Relaxed point defects in K2ZrZn2S5 (C2/m)

Each is one defect in a periodic cell, named by the atoms that it adds and removes. Nearby atoms may have rearranged, and its site needn't be the most stable one. Unless it was free, the lattice is the bulk crystal's, which may come from another functional.

One S vacancy (K10S24Zn10Zr5, charge +2), loosely relaxed in r2SCAN:
49
Lattice="-4.3662 0 8.538 -7.1985 9.5872 0.0323 -7.1985 -9.5872 0.0323" pbc="T T T"
S -8.89 -3.804 0.544
S -8.889 7.64 0.548
S -8.842 -7.665 0.629
S -8.87 0.011 0.573
S -8.875 3.821 0.573
K -11.087 -5.776 2.187
K -3.883 0.029 2.154
Zn -7.362 -7.666 2.37
S -6.381 -5.673 2.511
K -11.015 -2.054 2.458
S -6.489 -1.918 2.539
S -13.585 -0.075 2.549
K -10.942 1.914 2.476
S -6.434 1.919 2.536
S -6.49 5.754 2.537
K -11.013 5.89 2.467
Zn -7.845 -3.788 2.782
Zn -7.766 0.032 2.769
Zn -7.767 3.805 2.769
Zn -7.845 7.623 2.784
S -9.378 -4.426 4.297
S -9.379 -0.194 4.296
S -9.379 4.023 4.298
S -9.38 8.259 4.298
Zn -10.914 -3.787 5.809
Zn -10.992 0.031 5.825
Zn -10.993 3.802 5.825
Zn -10.916 7.619 5.811
S -12.375 -5.675 6.08
K -7.746 -2.059 6.131
S -12.269 -1.92 6.06
S -5.181 -0.083 6.05
S -12.325 1.916 6.059
K -7.817 1.916 6.122
S -12.272 5.751 6.059
K -7.747 5.888 6.134
Zn -11.403 -7.674 6.234
K -7.675 -5.781 6.411
K -14.873 0.023 6.444
S -9.916 -7.673 7.972
S -9.871 -3.808 8.046
S -9.886 0.012 8.022
S -9.887 3.821 8.022
S -9.871 7.639 8.049
Zr -11.567 -5.595 8.565
Zr -11.558 -1.853 8.567
Zr -11.562 1.918 8.566
Zr -11.565 5.685 8.567
Zr -11.56 9.43 8.568

One S vacancy (K10S24Zn10Zr5, charge -1, atomic moments summing to 0.6 μB), loosely relaxed in r2SCAN:
49
Lattice="-4.3662 0 8.538 -7.1985 9.5872 0.0323 -7.1985 -9.5872 0.0323" pbc="T T T"
Zr -7.195 -5.961 0.033
S -8.9 -3.848 0.513
S -1.722 -1.916 0.473
S -8.872 -0.015 0.54
S -8.877 3.831 0.534
S -1.808 1.916 0.601
K -11.07 -5.732 2.348
K -3.876 -0.015 2.322
K -11.09 1.933 2.42
K -11.081 -1.902 2.48
S -6.488 -1.93 2.538
S -6.464 1.913 2.524
K -11.076 5.761 2.474
S -6.497 5.758 2.524
S -6.624 -5.872 2.592
S -13.83 0.104 2.615
Zn -7.806 -3.871 2.68
Zn -7.824 -0.006 2.681
Zn -7.824 3.816 2.684
Zn -7.818 7.691 2.683
Zn -8.246 -7.677 3.13
S -9.384 -3.944 4.29
S -9.381 0.034 4.298
S -9.38 3.887 4.301
S -9.377 7.832 4.303
Zn -10.514 -7.672 5.477
Zn -10.939 -3.864 5.92
Zn -10.935 -0.008 5.919
Zn -10.947 3.809 5.91
Zn -10.952 7.693 5.909
S -12.124 -5.868 6.009
S -4.935 0.109 5.976
S -12.267 -1.933 6.065
K -7.681 -1.905 6.107
S -12.301 1.903 6.071
S -12.269 5.756 6.062
K -7.68 5.758 6.13
K -7.692 -5.736 6.226
K -7.667 1.936 6.174
K -14.883 -0.023 6.289
S -16.95 1.913 7.994
S -9.846 -3.846 8.085
S -17.046 -1.918 8.118
S -9.884 -0.015 8.058
S -9.89 3.832 8.057
Zr -11.563 -9.424 8.565
Zr -11.555 -2.039 8.568
Zr -11.564 1.924 8.567
Zr -11.569 5.882 8.566

One K vacancy (K9S25Zn10Zr5, charge -1), relaxed in r2SCAN:
49
Lattice="-4.3662 0 8.538 -7.1985 9.5872 0.0323 -7.1985 -9.5872 0.0323" pbc="T T T"
S -8.857 -7.683 0.543
S -8.886 -3.833 0.542
S -8.883 -0.002 0.537
S -8.887 3.841 0.541
S -8.859 7.685 0.544
K -3.881 0.002 2.257
K -11.062 -5.662 2.352
K -11.061 5.669 2.356
S -6.479 -5.777 2.547
K -11.004 -1.915 2.464
S -6.466 -1.924 2.507
K -11.002 1.918 2.464
S -6.463 1.93 2.51
S -6.481 5.78 2.547
S -13.626 0.003 2.567
Zn -7.788 -3.844 2.729
Zn -7.787 0.004 2.7
Zn -7.788 3.846 2.73
Zn -7.787 -7.723 2.813
Zn -7.785 7.725 2.811
S -9.582 -7.633 4.118
S -9.577 7.647 4.12
S -9.338 -3.859 4.341
S -9.324 0.002 4.336
S -9.338 3.865 4.344
Zn -10.882 -7.716 5.914
Zn -10.944 -3.845 5.904
Zn -10.978 0.001 5.852
Zn -10.946 3.846 5.903
Zn -10.883 7.716 5.913
K -7.743 -5.971 6.115
S -12.276 -5.766 6.102
S -12.268 -1.927 6.063
S -5.086 0 6.085
S -12.269 1.926 6.06
S -12.278 5.766 6.103
K -7.741 5.977 6.117
K -7.7 -1.949 6.2
K -7.7 1.952 6.201
S -9.888 -0.002 8.039
S -9.873 -3.842 8.083
S -17.054 -1.924 8.122
S -17.054 1.923 8.123
S -9.874 3.845 8.082
Zr -11.586 -1.913 8.549
Zr -11.563 -5.777 8.565
Zr -18.731 0 8.599
Zr -11.588 1.916 8.551
Zr -11.563 5.782 8.565

One Zn vacancy (K10S25Zn9Zr5, charge -2), loosely relaxed in r2SCAN:
49
Lattice="-4.3662 0 8.538 -7.1985 9.5872 0.0323 -7.1985 -9.5872 0.0323" pbc="T T T"
Zr -7.22 -1.834 0.208
Zr -7.217 1.826 0.213
S -1.691 -1.901 0.485
S -8.925 -0.005 0.51
S -1.688 1.902 0.479
S -8.894 -3.882 0.568
S -8.888 3.89 0.573
K -11.043 -5.781 2.36
K -11.043 5.782 2.35
S -6.437 -5.812 2.504
S -6.462 -2.007 2.54
K -10.909 -1.894 2.456
S -13.646 0.004 2.53
K -4 0 2.479
K -10.908 1.893 2.456
S -6.437 5.814 2.513
S -6.462 2.007 2.553
Zn -7.811 -7.688 2.688
Zn -7.754 -3.874 2.74
Zn -7.754 3.875 2.747
Zn -7.805 7.693 2.691
S -9.374 -7.709 4.289
S -9.385 -3.98 4.294
S -9.443 0 4.313
S -9.393 3.982 4.291
S -9.38 7.709 4.283
Zn -10.999 0.004 5.831
Zn -10.967 -7.658 5.864
Zn -10.985 -3.795 5.862
Zn -10.983 3.797 5.87
Zn -10.956 7.654 5.875
K -7.739 -1.888 5.983
S -5.079 -0.005 6.033
K -7.741 1.889 5.98
S -12.305 -5.755 6.068
S -12.302 5.756 6.081
K -7.728 -5.778 6.233
S -12.323 -1.939 6.167
K -14.883 0 6.211
S -12.324 1.942 6.17
K -7.727 5.781 6.222
S -9.877 -7.678 8.04
S -9.88 -3.853 8.034
S -9.879 3.858 8.043
S -9.868 7.675 8.046
S -9.9 -0.005 8.142
Zr -4.389 -0.005 8.535
Zr -11.532 -5.704 8.552
Zr -11.53 5.706 8.559

One Zn vacancy (K10S25Zn9Zr5, charge -1, atomic moments summing to 0.6 μB), loosely relaxed in r2SCAN:
49
Lattice="-4.3662 0 8.538 -7.1985 9.5872 0.0323 -7.1985 -9.5872 0.0323" pbc="T T T"
Zr -7.209 -1.85 0.223
Zr -7.205 1.851 0.229
S -1.689 -1.898 0.489
S -8.902 0.003 0.515
S -1.699 1.899 0.49
S -8.888 -3.892 0.56
S -8.89 3.887 0.571
K -10.997 -1.848 2.255
K -10.999 1.853 2.25
K -11.05 -5.667 2.409
K -11.048 5.669 2.398
S -6.46 -5.805 2.514
S -6.431 -2.017 2.534
S -13.654 0.005 2.549
K -3.972 0 2.532
S -6.431 2.016 2.543
S -6.459 5.809 2.524
Zn -7.809 -7.7 2.686
Zn -7.76 -3.876 2.735
Zn -7.756 3.878 2.744
Zn -7.803 7.706 2.69
S -9.368 -7.528 4.281
S -9.394 -3.528 4.284
S -9.481 0.008 4.325
S -9.399 3.532 4.286
S -9.371 7.53 4.277
Zn -10.944 -7.675 5.863
Zn -10.99 -3.811 5.867
Zn -11.068 -0.001 5.889
Zn -10.988 3.812 5.877
Zn -10.937 7.665 5.871
S -5.057 -0.007 6.005
S -12.282 -5.761 6.051
S -12.284 5.761 6.059
K -7.723 -5.673 6.185
S -12.334 -1.944 6.162
K -7.678 -1.839 6.197
K -14.908 0.001 6.16
K -7.667 1.84 6.188
S -12.33 1.944 6.17
K -7.724 5.673 6.177
S -9.868 -7.676 8.027
S -9.875 -3.872 8.035
S -9.863 3.865 8.04
S -9.872 7.677 8.036
S -9.892 0.002 8.126
Zr -11.529 -5.714 8.549
Zr -4.397 0.004 8.532
Zr -11.524 5.702 8.554

One Zr vacancy (K10S25Zn10Zr4, charge -4), loosely relaxed in r2SCAN:
49
Lattice="-4.3662 0 8.538 -7.1985 9.5872 0.0323 -7.1985 -9.5872 0.0323" pbc="T T T"
Zr -7.199 -1.958 0.033
Zr -7.203 5.939 0.032
S -8.971 -7.494 0.609
S -8.89 -3.758 0.556
S -8.886 0.003 0.555
S -8.892 3.761 0.555
S -8.973 7.492 0.608
K -11.123 -1.849 2.326
K -11.123 1.85 2.326
K -11.004 -5.683 2.396
K -11.006 5.683 2.402
S -6.454 -5.739 2.543
S -6.451 -1.917 2.509
K -3.777 0 2.512
S -6.451 1.924 2.51
S -6.454 5.742 2.536
Zn -7.782 -7.8 2.667
Zn -7.793 -3.855 2.709
Zn -7.776 0.004 2.731
Zn -7.794 3.859 2.707
Zn -7.782 7.806 2.664
S -13.608 0.002 2.983
S -9.385 -7.511 4.299
S -9.384 -3.667 4.299
S -9.383 0.001 4.3
S -9.382 3.668 4.299
S -9.383 7.513 4.3
S -5.159 0.002 5.619
Zn -10.984 -7.802 5.938
Zn -10.972 -3.855 5.892
Zn -10.989 -0.001 5.871
Zn -10.972 3.857 5.891
Zn -10.985 7.804 5.934
S -12.312 -5.739 6.064
S -12.316 -1.921 6.092
K -14.991 0.001 6.089
S -12.316 1.92 6.091
S -12.31 5.74 6.06
K -7.76 -5.68 6.196
K -7.762 5.685 6.202
K -7.644 -1.848 6.275
K -7.643 1.85 6.276
S -9.79 -7.489 7.992
S -9.877 -3.757 8.044
S -9.881 0 8.049
S -9.876 3.763 8.044
S -9.796 7.493 7.993
Zr -11.564 -5.938 8.569
Zr -11.568 1.962 8.568

One interstitial S atom (K10S26Zn10Zr5, charge -2), relaxed in r2SCAN:
51
Lattice="-4.3662 0 8.538 -7.1985 9.5872 0.0323 -7.1985 -9.5872 0.0323" pbc="T T T"
Zr -0.154 0.003 0.034
Zr -7.09 -5.735 0.065
Zr -7.094 -1.939 0.065
Zr -7.356 1.912 0.054
Zr -6.649 5.749 0.081
S -11.486 -3.839 0.324
S -8.832 3.871 0.516
S -8.831 7.63 0.521
S -8.902 -7.506 0.577
S -8.607 -3.835 0.626
S -8.901 -0.164 0.575
K -3.829 0.081 2.305
K -11.029 1.839 2.342
K -10.958 5.753 2.311
S -6.355 -5.774 2.596
K -11.164 -1.882 2.639
S -6.354 -1.892 2.59
S -13.741 0.044 2.596
S -6.542 1.875 2.552
Zn -7.819 -7.595 2.747
K -11.168 -5.781 2.652
Zn -7.818 -0.073 2.744
Zn -7.898 3.781 2.701
S -6.637 5.753 2.71
Zn -7.901 7.722 2.707
Zn -7.636 -3.833 2.803
S -9.529 3.806 4.235
S -9.533 7.705 4.239
S -9.384 -7.694 4.348
S -9.317 -3.828 4.289
S -9.38 0.031 4.346
Zn -11.112 3.708 5.821
Zn -11.112 7.794 5.828
Zn -10.987 -7.661 5.924
Zn -10.857 -3.839 5.921
Zn -10.982 -0.018 5.923
K -7.694 5.753 5.881
S -5.255 0.114 6.012
S -12.451 1.796 6.032
S -12.252 -5.703 6.101
S -12.249 -1.974 6.103
K -7.733 1.994 6.129
K -7.693 -5.751 6.208
K -7.694 -1.914 6.214
K -14.931 -0.076 6.159
S -12.179 5.751 6.229
S -17.136 -1.47 7.921
S -9.942 3.384 7.883
S -9.719 -3.835 8.039
S -9.851 -7.641 8.053
S -9.855 -0.035 8.052

One interstitial K atom (K11S25Zn10Zr5, charge +1), relaxed in r2SCAN:
51
Lattice="-4.3662 0 8.538 -7.1985 9.5872 0.0323 -7.1985 -9.5872 0.0323" pbc="T T T"
Zr -7.062 -1.872 0.043
Zr -14.252 -0.047 0.075
Zr -6.809 -5.755 0.25
S -1.654 -1.863 0.419
S -8.98 3.838 0.356
S -8.858 -0.048 0.451
S -8.603 -7.697 0.583
S -8.611 -3.807 0.576
K -10.619 -5.756 1.399
K -11.013 -1.89 2.339
K -3.806 -0.043 2.296
S -6.559 1.928 2.333
S -6.556 5.742 2.338
K -10.962 1.888 2.542
Zn -7.971 3.836 2.489
K -10.96 5.77 2.532
S -6.392 -1.868 2.575
S -13.589 -0.043 2.608
Zn -7.808 -0.015 2.639
Zn -7.803 7.69 2.64
Zn -7.727 -7.728 2.834
S -6.388 -5.743 2.757
Zn -7.737 -3.761 2.825
K -4.867 3.826 3.75
S -9.571 -7.588 4.134
S -9.573 -3.943 4.13
S -9.291 -0.069 4.295
S -9.291 7.706 4.293
S -9.167 3.822 4.367
Zn -10.984 3.837 5.682
Zn -10.935 -0.032 5.801
Zn -10.928 7.707 5.804
S -12.287 1.885 5.907
S -12.284 5.786 5.91
K -7.692 -5.753 5.992
Zn -10.747 -7.677 6.061
Zn -10.748 -3.82 6.055
S -12.183 -1.98 6.112
K -7.655 -1.938 6.094
K -14.858 0.01 6.12
S -4.98 0.063 6.084
K -7.659 1.835 6.224
K -7.661 5.82 6.224
S -12.15 -5.75 6.495
S -9.97 3.834 7.873
S -9.834 0.073 7.996
S -9.827 7.599 8
S -9.615 -3.783 8.148
S -16.808 1.868 8.183
Zr -11.634 1.914 8.411
Zr -11.631 5.755 8.414

One interstitial Zn atom (K10S25Zn11Zr5, charge +2), loosely relaxed in r2SCAN:
51
Lattice="-4.3662 0 8.538 -7.1985 9.5872 0.0323 -7.1985 -9.5872 0.0323" pbc="T T T"
Zr -7.174 1.952 0.049
Zr -7.174 5.723 0.049
S -8.934 -3.796 0.505
S -1.717 1.884 0.465
S -8.863 0.016 0.554
S -8.872 7.648 0.554
S -8.808 3.838 0.687
K -11.163 -5.753 2.237
K -11.042 -1.944 2.299
K -3.842 0.026 2.268
Zn -7.764 -7.909 2.529
Zn -7.771 -3.594 2.532
S -6.406 -1.823 2.464
S -13.6 -0.092 2.495
K -11.025 1.87 2.515
K -11.028 5.795 2.517
S -6.602 -5.751 2.588
S -6.418 1.92 2.554
S -6.418 5.754 2.556
Zn -7.79 0.069 2.761
Zn -7.709 3.836 2.843
Zn -7.79 7.604 2.758
Zn -8.492 -5.755 3.959
S -9.271 -7.748 4.345
S -9.271 -3.763 4.349
S -9.385 -0.24 4.291
S -9.396 3.832 4.302
S -9.385 7.903 4.288
Zn -10.967 0.088 5.835
Zn -10.964 7.58 5.836
Zn -10.98 -7.711 5.921
Zn -10.982 -3.796 5.922
Zn -10.983 3.836 5.868
S -12.27 -5.755 5.997
S -5.072 -0.034 6.02
S -12.272 -1.887 6.051
S -12.332 1.95 6.106
K -7.745 1.864 6.09
S -12.332 5.72 6.105
K -7.746 5.802 6.09
K -7.672 -1.891 6.304
K -14.874 -0.026 6.333
K -14.908 3.839 6.836
S -9.882 0.029 8.03
S -9.859 3.837 8.033
S -9.871 7.633 8.027
S -9.926 -7.648 8.087
S -9.911 -3.856 8.081
Zr -11.649 -5.743 8.473
Zr -11.563 -1.835 8.512
Zr -11.561 9.484 8.51

One interstitial Zr atom (K10S25Zn10Zr6, charge +4), loosely relaxed in r2SCAN:
51
Lattice="-4.3662 0 8.538 -7.1985 9.5872 0.0323 -7.1985 -9.5872 0.0323" pbc="T T T"
S -8.958 3.836 0.436
S -1.681 -1.874 0.532
S -8.738 -7.464 0.634
S -8.737 -4.042 0.635
S -8.887 -0.047 0.556
K -4.297 3.825 2.11
K -11.216 -2.008 2.21
K -4.019 0.087 2.181
S -6.116 -5.744 2.385
S -6.519 2.002 2.413
S -6.509 5.656 2.407
Zr -8.386 -5.752 2.498
S -6.422 -1.854 2.48
S -13.619 -0.062 2.517
K -10.958 1.823 2.473
K -10.955 5.853 2.465
Zn -7.72 0.15 2.614
Zn -7.937 3.831 2.612
Zn -7.698 7.51 2.622
Zn -8.292 -2.322 3.578
Zn -15.497 0.395 3.609
S -9.416 -7.397 4.157
S -9.418 -4.114 4.158
S -9.244 -0.346 4.282
S -9.324 3.853 4.33
S -9.24 8.005 4.278
Zn -11.069 3.829 5.712
Zn -10.973 -7.699 5.843
Zn -10.976 -3.81 5.843
Zn -10.986 -0.069 5.821
Zn -10.983 7.733 5.818
S -12.306 1.841 5.943
S -12.304 5.823 5.94
S -12.245 -5.756 5.964
S -12.32 -1.97 6.042
S -5.117 0.048 6.013
K -7.722 1.934 6.194
K -7.722 5.736 6.221
K -7.596 -5.753 6.292
K -7.655 -1.845 6.607
K -14.859 -0.071 6.636
S -9.782 -3.762 7.943
S -9.972 3.831 7.914
S -9.928 -0.004 7.999
S -16.979 1.842 7.978
S -9.928 7.671 7.998
Zr -11.26 -5.754 8.272
Zr -11.632 1.959 8.445
Zr -11.627 5.714 8.441
Zr -11.565 -1.898 8.541
Zr -11.565 9.569 8.547

One interstitial Zr atom (K10S25Zn10Zr6, charge +3, atomic moments summing to 0.7 μB), loosely relaxed in r2SCAN:
51
Lattice="-4.3662 0 8.538 -7.1985 9.5872 0.0323 -7.1985 -9.5872 0.0323" pbc="T T T"
S -8.939 3.834 0.424
S -1.673 -1.882 0.508
S -8.874 -0.037 0.54
S -8.769 -7.534 0.637
S -8.765 -3.972 0.639
K -4.287 3.83 2.144
K -11.209 -1.996 2.203
K -4.013 0.077 2.179
S -6.089 -5.749 2.426
K -10.952 1.816 2.438
S -6.509 2.001 2.419
S -6.506 5.665 2.414
K -10.951 5.858 2.435
Zr -8.394 -5.754 2.484
S -6.429 -1.847 2.494
S -13.626 -0.07 2.524
Zn -7.724 0.151 2.584
Zn -7.932 3.832 2.591
Zn -7.719 7.516 2.586
Zn -8.312 -2.311 3.575
Zn -15.512 0.39 3.606
S -9.434 -7.412 4.157
S -9.438 -4.095 4.151
S -9.247 -0.322 4.272
S -9.331 3.846 4.309
S -9.245 7.987 4.271
Zn -11.063 3.83 5.715
Zn -10.968 -0.073 5.846
Zn -10.976 7.734 5.836
Zn -10.986 -7.66 5.866
Zn -10.986 -3.848 5.864
S -12.304 1.842 5.935
S -12.308 5.818 5.933
S -12.264 -5.754 6.036
S -12.31 -1.967 6.043
S -5.112 0.047 6.01
K -7.708 1.942 6.177
K -7.711 5.73 6.196
K -7.647 -5.754 6.285
K -7.662 -1.837 6.585
K -14.864 -0.08 6.618
S -9.754 -3.746 7.931
S -9.956 3.833 7.911
S -9.915 -0.011 7.998
S -16.954 1.825 7.969
S -9.921 7.677 7.992
Zr -11.269 -5.753 8.431
Zr -11.615 1.926 8.435
Zr -11.615 5.739 8.434
Zr -11.564 -9.522 8.544
Zr -11.562 -1.987 8.542

S in place of one K atom (K9S26Zn10Zr5, charge +1), loosely relaxed in r2SCAN:
50
Lattice="-4.3662 0 8.538 -7.1985 9.5872 0.0323 -7.1985 -9.5872 0.0323" pbc="T T T"
Zr -7.207 -5.687 0.047
Zr -7.208 5.701 0.047
S -8.893 -0.001 0.508
S -8.891 -7.668 0.593
S -8.886 -3.811 0.595
S -8.881 3.813 0.594
S -8.904 7.671 0.597
K -11.087 -5.795 2.244
K -11.088 5.798 2.247
K -3.888 0.002 2.298
S -6.428 -5.723 2.521
K -10.988 -1.975 2.517
S -6.47 -1.909 2.528
S -13.604 0 2.523
S -6.472 1.913 2.526
K -10.99 1.979 2.515
S -6.429 5.726 2.525
Zn -7.676 -7.651 2.644
Zn -7.679 7.652 2.641
Zn -7.813 0.001 2.68
Zn -7.779 -3.798 2.794
Zn -7.78 3.8 2.796
S -9.359 -4.304 4.311
S -9.341 0.008 4.325
S -9.36 4.307 4.312
S -9.173 -7.92 4.484
S -9.173 7.919 4.483
S -15.576 -0.001 5.411
Zn -10.93 -3.8 5.84
Zn -10.932 3.799 5.837
Zn -10.986 0 5.854
Zn -11.008 -7.634 5.986
S -12.267 -1.925 6.045
S -5.078 -0.001 6.013
S -12.269 1.926 6.047
Zn -11.007 7.632 5.986
S -12.297 -5.736 6.08
K -7.743 -1.992 6.12
K -7.743 1.998 6.126
S -12.299 5.734 6.076
K -14.858 -3.707 6.43
K -14.859 3.709 6.428
S -9.886 -3.827 8.046
S -9.892 3.828 8.047
S -9.919 -7.639 8.099
S -9.893 -0.002 8.06
S -9.908 7.639 8.094
Zr -11.593 -1.892 8.534
Zr -11.591 1.89 8.531
Zr -18.728 -0.006 8.587

S in place of one K atom (K9S26Zn10Zr5, charge -1), loosely relaxed in r2SCAN:
50
Lattice="-4.3662 0 8.538 -7.1985 9.5872 0.0323 -7.1985 -9.5872 0.0323" pbc="T T T"
Zr -7.302 -5.687 0.091
S -1.696 -1.888 0.431
S -8.99 -3.754 0.575
S -8.888 0.06 0.557
S -1.77 1.921 0.579
S -8.835 3.824 0.58
K -11.107 -5.766 2.319
K -3.89 -0.095 2.333
K -11.121 5.491 2.285
K -11.055 1.766 2.444
K -11.082 -2.009 2.469
S -6.518 -1.916 2.531
S -13.698 -0.008 2.532
S -6.422 1.929 2.544
S -6.473 5.807 2.509
S -6.564 -5.715 2.562
Zn -7.774 -7.68 2.686
Zn -7.804 0.067 2.722
Zn -7.899 -3.755 2.771
Zn -7.728 3.9 2.76
Zn -7.851 7.697 2.802
S -9.666 7.319 4.044
S -9.328 -0.309 4.338
S -9.344 3.566 4.274
S -9.39 -4.249 4.377
S -9.228 -7.894 4.494
S -15.351 0.46 5.788
Zn -10.983 -3.734 5.872
Zn -10.93 0.019 5.874
Zn -10.87 3.877 5.881
Zn -9.941 8.582 5.866
Zn -11.025 -7.478 5.988
S -4.903 0.055 6.002
S -12.391 -5.655 6.102
K -7.586 -2.1 6.105
S -12.312 -1.868 6.078
S -12.171 1.94 6.078
S -12.275 5.672 6.093
K -7.782 5.864 6.081
K -7.679 1.794 6.184
K -14.843 3.599 6.419
S -9.953 -3.807 8.075
S -17.04 -1.891 8.147
S -9.866 -0.021 8.08
S -9.825 3.855 8.072
S -10.014 -7.526 8.164
Zr -11.579 5.772 8.415
Zr -11.55 1.931 8.536
Zr -11.56 9.534 8.536
Zr -11.627 -1.865 8.565

S in place of one K atom (K9S26Zn10Zr5, charge -3), relaxed in r2SCAN:
50
Lattice="-4.3662 0 8.538 -7.1985 9.5872 0.0323 -7.1985 -9.5872 0.0323" pbc="T T T"
Zr -7.253 -1.693 0.062
Zr -0.134 0.009 0.051
Zr -7.247 1.699 0.06
S -1.75 -1.932 0.547
S -1.758 1.944 0.547
S -8.925 -3.756 0.584
S -8.904 3.777 0.57
K -3.91 -0.018 2.2
K -11.051 5.648 2.328
K -11.045 -5.673 2.356
S -6.511 -5.792 2.542
K -11.048 -1.996 2.5
S -6.403 -1.97 2.537
Zn -7.634 0.01 2.483
K -11.035 1.973 2.482
S -6.395 1.982 2.537
S -6.506 5.808 2.545
S -13.699 0.015 2.58
Zn -7.783 -3.821 2.708
Zn -7.77 3.844 2.699
Zn -7.866 -7.692 2.816
Zn -7.857 7.722 2.816
S -9.664 -7.734 4.132
S -9.276 -0.025 4.087
S -9.665 7.656 4.122
S -9.224 -4.069 4.4
S -9.256 3.992 4.361
Zn -10.838 0.007 5.745
Zn -10.853 -3.854 5.922
Zn -10.852 3.87 5.927
Zn -10.933 -7.683 5.962
S -12.076 -1.936 5.998
S -12.07 1.946 6.003
Zn -10.908 7.73 5.971
S -12.311 -5.721 6.093
K -7.723 -1.978 6.148
S -5.14 0.008 6.096
K -7.73 1.963 6.137
S -12.292 5.744 6.096
K -14.897 -3.332 6.227
K -14.89 3.301 6.241
S -14.763 0.004 6.83
S -9.769 0.002 7.952
S -9.865 -3.863 8.112
S -9.848 3.874 8.114
S -10.003 -7.649 8.155
S -9.991 7.674 8.165
S -13.45 0.004 8.397
Zr -11.562 5.674 8.544
Zr -11.58 -5.659 8.552

S in place of one K atom (K9S26Zn10Zr5, charge -2, atomic moments summing to 0.6 μB), loosely relaxed in r2SCAN:
50
Lattice="-4.3662 0 8.538 -7.1985 9.5872 0.0323 -7.1985 -9.5872 0.0323" pbc="T T T"
S -8.533 0.089 0.45
S -8.884 -3.654 0.536
S -1.813 -1.938 0.469
S -1.876 2.004 0.475
S -8.792 3.762 0.53
K -11.14 -1.968 2.2
K -11.078 5.518 2.225
K -3.834 -0.106 2.301
K -11.018 -5.76 2.447
K -11.227 1.809 2.417
S -6.583 -5.743 2.466
S -6.39 -1.902 2.511
S -13.848 0.053 2.455
S -6.338 1.991 2.532
S -6.505 5.865 2.491
Zn -7.981 -7.591 2.71
Zn -7.841 -3.722 2.706
Zn -7.723 3.924 2.735
Zn -7.622 0.101 2.807
Zn -7.926 7.757 2.756
S -9.385 -0.322 4.089
S -9.41 3.569 4.149
S -9.609 7.297 4.143
S -9.452 -8.054 4.332
S -9.207 -4.232 4.414
Zn -11.098 -7.55 5.764
Zn -10.906 -3.759 5.796
Zn -10.758 0.067 5.82
Zn -11.032 7.809 5.785
S -5.258 0.057 5.938
Zn -10.79 3.994 5.858
S -12.398 -5.607 5.986
S -12.132 -1.819 6.047
S -12.313 5.735 6.013
K -7.712 -2.071 6.137
S -12.032 1.969 6.053
K -7.722 1.972 6.119
K -14.89 -3.338 6.331
K -14.893 3.198 6.371
S -9.563 0.018 7.947
S -10.171 -7.617 7.995
S -9.845 -3.943 8.008
S -9.703 4.061 8.021
S -10.099 7.765 7.978
S -14.81 0.13 8.358
Zr -11.715 -5.661 8.524
Zr -11.308 -1.832 8.491
Zr -4.58 0.023 8.458
Zr -11.263 1.959 8.483
Zr -11.639 5.732 8.491

S in place of one Zn atom (K10S26Zn9Zr5, charge +2), relaxed in r2SCAN:
50
Lattice="-4.3662 0 8.538 -7.1985 9.5872 0.0323 -7.1985 -9.5872 0.0323" pbc="T T T"
Zr -7.157 5.838 0.041
Zr -7.004 -2.082 0.225
Zr -6.883 2.057 0.247
S -8.837 -3.836 0.542
S -1.709 1.896 0.482
S -8.869 7.664 0.511
S -8.758 3.845 0.585
S -8.715 0.061 1.068
K -11.187 2.105 1.745
K -11.112 -1.865 2.331
K -11.041 5.601 2.268
S -6.486 -5.816 2.486
K -10.904 -5.617 2.451
S -6.326 -2.079 2.543
K -3.827 -0.103 2.474
S -13.668 0.007 2.501
S -6.444 5.811 2.546
S -6.181 2.095 2.564
Zn -7.815 -7.7 2.683
Zn -7.651 3.853 2.683
Zn -7.811 7.716 2.727
Zn -7.774 -3.913 2.753
S -8.405 -0.069 3.15
S -9.792 1.019 4.118
S -9.467 3.232 4.225
S -9.373 -7.699 4.271
S -9.371 -3.476 4.282
S -9.367 7.181 4.263
Zn -11.099 -7.684 5.684
Zn -10.946 -3.86 5.839
Zn -10.953 7.651 5.789
S -12.325 -5.73 6.011
K -14.972 -0.105 6.026
S -5.117 -0.064 5.954
Zn -11.033 3.758 5.983
K -7.751 -5.715 6.054
S -12.25 5.703 6.073
S -12.28 -1.919 6.184
Zn -11.195 0.032 6.207
K -7.656 -1.939 6.277
S -12.408 1.915 6.331
K -7.631 5.725 6.303
K -7.592 1.872 6.358
S -9.973 -7.689 7.852
S -9.833 -3.943 8.017
S -17.06 -1.877 8.041
S -9.741 3.919 7.991
S -9.797 -0.016 8.06
Zr -11.614 -5.81 8.523
Zr -4.381 0.013 8.472

S in place of one Zn atom (K10S26Zn9Zr5, charge +1, atomic moments summing to 0.7 μB), loosely relaxed in r2SCAN:
50
Lattice="-4.3662 0 8.538 -7.1985 9.5872 0.0323 -7.1985 -9.5872 0.0323" pbc="T T T"
Zr -7.155 5.797 0.053
Zr -6.979 -2.067 0.192
Zr -6.907 2.043 0.267
S -1.729 1.901 0.435
S -8.836 -3.845 0.529
S -8.869 7.669 0.517
S -8.77 3.841 0.563
S -8.712 -0.023 1.051
K -11.125 2.137 1.907
K -10.965 5.639 2.269
K -11.148 -1.884 2.379
S -6.492 -5.829 2.473
K -10.956 -5.632 2.462
S -6.248 -2.152 2.492
K -3.865 -0.051 2.477
S -13.675 0.034 2.494
Zn -7.859 -7.696 2.636
S -6.29 2.08 2.613
S -6.457 5.827 2.551
Zn -7.771 -3.92 2.722
Zn -7.724 3.886 2.748
Zn -7.804 7.735 2.703
S -8.46 -0.361 3.117
S -9.862 0.682 4.137
S -9.364 -7.664 4.282
S -9.342 -3.542 4.292
S -9.456 3.698 4.261
S -9.374 7.395 4.268
Zn -11.06 -7.687 5.738
Zn -10.94 -3.867 5.844
Zn -10.967 7.661 5.819
S -12.312 -5.741 6.006
Zn -11.09 -0.024 6.048
S -5.123 -0.045 5.969
Zn -10.99 3.794 5.968
K -7.697 -5.731 6.069
K -14.934 -0.061 6.078
S -12.268 5.732 6.109
S -12.278 -1.94 6.188
K -7.651 1.915 6.162
K -7.676 5.721 6.224
K -7.678 -1.913 6.286
S -12.322 1.891 6.328
S -9.938 -7.694 7.904
S -9.814 -3.966 7.996
S -17.063 -1.882 8.053
S -9.806 -0.017 8.067
S -9.747 3.917 8.055
Zr -11.609 -5.799 8.521
Zr -4.38 0.007 8.477
